Relaxed point defects in LuNbO4 (C2/c)

Each is one defect in a periodic cell, named by the atoms that it adds and removes. Nearby atoms may have rearranged, and its site needn't be the most stable one. Unless it was free, the lattice is the bulk crystal's, which may come from another functional.

One interstitial Mg atom (Lu10MgNb10O40, atomic moments summing to 1.8 μB), loosely relaxed in r2SCAN:
61
Lattice="7.1217 5.4164 3.7574 7.1217 -5.4164 3.7574 3.291 5.4164 -7.4856" pbc="T T T"
O 4.111 5.044 -6.425
O 5.712 2.984 -4.908
O 6.108 5.654 -4.847
Lu 7.737 3.945 -4.738
Nb 4.234 4.176 -4.705
O 2.777 3.02 -4.438
O 7.565 2.303 -3.105
O 11.036 7.708 -3.108
O 4.397 5.026 -3.001
Nb 6.045 1.215 -2.851
O 11.467 5.021 -2.945
Lu 9.566 1.315 -2.814
Nb 9.565 6.579 -2.812
O 7.664 5.021 -2.68
O 4.597 2.344 -2.468
O 11.567 2.301 -2.52
O 8.093 7.708 -2.517
O 6.268 0.426 -1.091
O 9.356 2.978 -1.148
O 9.712 5.678 -1.108
Lu 7.813 -1.429 -0.961
Nb 7.929 4.188 -0.954
O 9.489 0.223 -0.881
Lu 11.393 3.944 -0.886
Lu 4.358 4.054 -0.949
Nb 14.896 4.175 -0.922
O 2.451 0.426 -0.809
O 13.025 5.654 -0.779
O 13.42 2.985 -0.719
O 6.399 3.184 -0.594
O 4.12 2.343 0.57
O 11.193 2.216 0.729
Nb 9.572 1.122 0.83
Lu 13.279 1.331 0.799
O 15.022 5.046 0.795
O 8.012 5.094 0.773
O 4.576 -0.227 0.896
Lu 9.681 6.847 0.901
Nb 2.673 1.213 0.952
Lu 6.161 1.427 0.957
O 11.265 5.192 0.963
O 7.823 -0.324 1.084
O 8.187 2.326 1.287
O 12.914 3.231 2.409
O 9.44 -2.232 2.452
O 5.941 3.021 2.537
O 10.022 0.518 2.71
Nb 7.911 -1.225 2.813
Mg 11.48 1.933 2.806
Lu 8.028 3.987 2.816
Nb 11.481 4.588 2.808
O 12.938 0.519 2.908
O 6.484 -2.435 3.008
O 6.127 0.263 2.97
O 10.049 3.231 3.209
O 14.771 2.326 4.333
Nb 13.388 1.123 4.783
Lu 9.681 1.331 4.815
O 11.444 -0.391 4.859
O 11.772 2.214 4.888
O 13.477 0.226 6.493

One interstitial Mg atom (Lu10MgNb10O40, charge +1, atomic moments summing to 0.9 μB), loosely relaxed in r2SCAN:
61
Lattice="7.1217 5.4164 3.7574 7.1217 -5.4164 3.7574 3.291 5.4164 -7.4856" pbc="T T T"
O 4.093 5.162 -6.381
O 5.77 3.098 -4.947
O 6.115 5.779 -4.816
Lu 7.768 4.079 -4.655
Nb 4.259 4.194 -4.696
O 2.802 3.068 -4.329
O 7.557 2.416 -2.998
O 11.052 7.834 -3
O 4.464 4.991 -2.941
O 11.444 5.16 -2.935
Nb 6.123 1.217 -2.8
Lu 9.593 1.442 -2.753
Nb 9.564 6.668 -2.789
O 7.662 5.156 -2.702
O 11.607 2.42 -2.56
O 8.083 7.791 -2.518
O 4.608 2.236 -2.436
O 6.202 0.306 -1.072
O 9.361 3.201 -1.11
O 9.725 5.793 -1.088
Lu 11.477 4.072 -1.045
Nb 7.791 4.277 -1.004
Lu 7.895 -1.42 -0.94
O 9.45 0.243 -0.883
Lu 4.359 3.993 -0.891
Nb 14.89 4.224 -0.903
O 6.052 5.721 -0.752
O 12.979 5.79 -0.759
O 2.523 0.377 -0.736
O 6.415 3.088 -0.585
O 13.41 3.104 -0.623
O 11.1 2.207 0.564
O 4.167 2.378 0.69
O 8.227 4.897 0.844
O 15.043 5.138 0.791
O 4.582 -0.255 0.881
Nb 9.685 0.838 0.964
Nb 2.686 1.254 0.963
Lu 6.245 1.416 0.983
Lu 13.122 1.419 0.952
Mg 9.686 3.498 0.969
Lu 9.689 6.8 0.967
O 7.786 -0.425 1.114
O 11.148 4.896 1.087
O 8.268 2.207 1.363
O 9.451 -2.349 2.501
O 5.959 3.105 2.549
O 12.961 3.089 2.512
O 9.922 0.24 2.809
Nb 7.991 -1.226 2.866
Nb 11.58 4.277 2.941
O 6.13 0.359 2.991
O 10.005 3.2 3.036
Lu 7.89 4.072 2.974
O 6.477 -2.319 3.111
O 14.768 2.237 4.367
Nb 13.248 1.226 4.729
Lu 9.778 1.44 4.674
O 11.448 -0.275 4.892
O 11.81 2.424 4.921
O 13.509 0.374 6.441

One interstitial Mg atom (Lu24MgNb24O96, charge +2), relaxed in r2SCAN:
145
Lattice="0.3237 -5.4164 11.2372 -7.0138 10.8328 -0.0117 -7.0138 -10.8328 -0.0117" pbc="T T T"
O -6.408 -3.097 0.585
O -9.896 2.348 0.638
O -2.891 2.316 0.645
O -6.399 7.72 0.628
O -5.981 -5.748 0.78
O -2.46 -0.352 0.764
O -5.988 5.058 0.796
Lu -7.863 -9.427 0.947
Nb -7.882 -4.209 0.9
Lu -11.377 -4.022 0.913
Lu -4.37 -4.042 0.927
O -9.443 -0.3 0.857
Nb -4.363 1.18 0.91
Lu -7.864 1.4 0.947
Nb -7.883 6.581 0.914
O -6.256 -0.328 1.047
Nb -11.369 1.234 0.958
O -9.745 -5.734 1.062
O -9.353 -3.025 1.112
O -13.286 -0.312 1.125
O -9.743 5.078 1.063
O -5.834 -8.484 1.249
O -2.318 -3.103 1.224
O -5.817 2.328 1.226
O -8.092 -7.725 2.48
O -11.598 -2.309 2.463
O -4.595 -2.314 2.459
O -8.08 3.092 2.507
O -7.677 -5.052 2.624
O -4.165 0.351 2.644
O -7.692 5.755 2.64
O -11.191 0.341 2.671
Lu -6.053 -6.8 2.802
Nb -9.564 -6.606 2.765
Lu -9.566 -1.373 2.826
Lu -2.556 -1.396 2.78
Nb -13.069 -1.201 2.838
Nb -6.064 -1.191 2.774
Lu -6.049 4.025 2.787
Nb -9.556 4.22 2.797
O -11.447 -5.059 2.913
O -7.955 -10.488 2.955
O -4.436 -5.082 2.957
O -7.923 0.357 2.964
O -4.01 -7.737 3.132
O -7.534 -2.321 3.077
O -0.522 -2.316 3.128
O -4.02 3.115 3.139
O -9.788 -3.072 4.343
O -6.291 -8.518 4.373
O -2.787 -3.086 4.376
O -2.35 -5.756 4.542
O -9.349 -5.719 4.475
O -5.872 -0.334 4.497
O -6.264 2.373 4.459
O -5.878 -11.165 4.563
Nb -11.266 -4.185 4.638
Lu -7.754 -4.009 4.643
Nb -7.746 -9.659 4.679
Nb -4.24 -4.238 4.681
Nb -7.733 1.195 4.691
Lu -11.252 1.383 4.68
Lu -4.244 1.385 4.66
O -6.166 5.117 4.745
Lu -7.758 6.813 4.65
O -6.158 -5.771 4.832
O -2.626 -0.364 4.793
O -9.632 -0.328 4.827
O -12.734 -3.058 4.938
O -9.229 -8.524 4.967
O -5.718 -3.113 4.96
O -9.206 2.313 5.002
O -7.996 -2.344 6.233
O -4.471 -7.763 6.251
O -11.093 -5.042 6.35
O -0.963 -2.377 6.256
O -7.614 -10.54 6.408
Lu -9.336 -6.78 6.367
O -4.067 -5.12 6.403
O -7.529 0.321 6.408
O -4.447 3.199 6.359
Nb -6.036 4.249 6.443
Nb -5.931 -6.635 6.543
Lu -5.959 -1.44 6.495
Nb -2.448 -1.264 6.485
Nb -9.457 -1.202 6.547
Lu -5.947 -12.241 6.566
Lu -2.446 -6.832 6.556
O -4.349 0.218 6.601
O -7.867 -5.083 6.687
O -11.342 0.319 6.699
O -7.749 5.708 6.698
O -3.91 -2.391 6.84
O -7.415 -7.761 6.855
O -10.923 -2.326 6.864
O -7.412 3.075 6.882
O -9.797 -8.663 8.071
O -13.184 -3.17 8.083
O -6.177 -3.115 8.103
O -9.669 2.297 8.107
O -5.785 -5.758 8.273
O -9.231 -0.365 8.271
O -2.332 -0.427 8.267
O -5.62 4.894 8.3
Nb -4.14 -9.644 8.427
Lu -7.675 -9.477 8.402
Mg -11.154 -7.274 8.422
Nb -7.63 -4.234 8.396
Nb -0.657 -4.235 8.448
Lu -4.143 -4.057 8.413
Lu -11.157 -4.031 8.421
Nb -4.142 0.835 8.413
Lu -7.619 1.356 8.425
O -9.677 -5.939 8.547
O -6.062 -11.197 8.568
O -2.497 -5.76 8.561
O -5.953 -0.427 8.565
O -5.625 -8.535 8.718
O -9.128 -3.167 8.735
O -2.11 -3.116 8.737
O -5.5 2.165 8.752
O -7.878 -7.756 9.939
O -4.373 -2.393 9.998
O -11.389 -2.322 9.958
O -7.88 3.075 9.971
O -3.95 -10.512 10.143
O -7.548 -5.126 10.134
O -0.418 -5.082 10.158
O -3.936 0.215 10.224
Nb -5.839 -12.031 10.298
Lu -5.833 -6.828 10.274
Nb -2.354 -6.638 10.29
Lu -9.352 -1.408 10.285
Lu -2.322 -1.439 10.325
Nb -5.835 -1.265 10.341
O -7.753 -10.507 10.422
Nb -9.251 -6.59 10.404
O -4.212 -5.118 10.426
O -7.694 0.291 10.42
O -10.855 -7.63 10.472
O -11.227 -5.041 10.486
Lu -5.964 4.056 10.479
O -7.301 -13.179 10.591
O -3.811 -7.768 10.585
O -7.318 -2.376 10.588
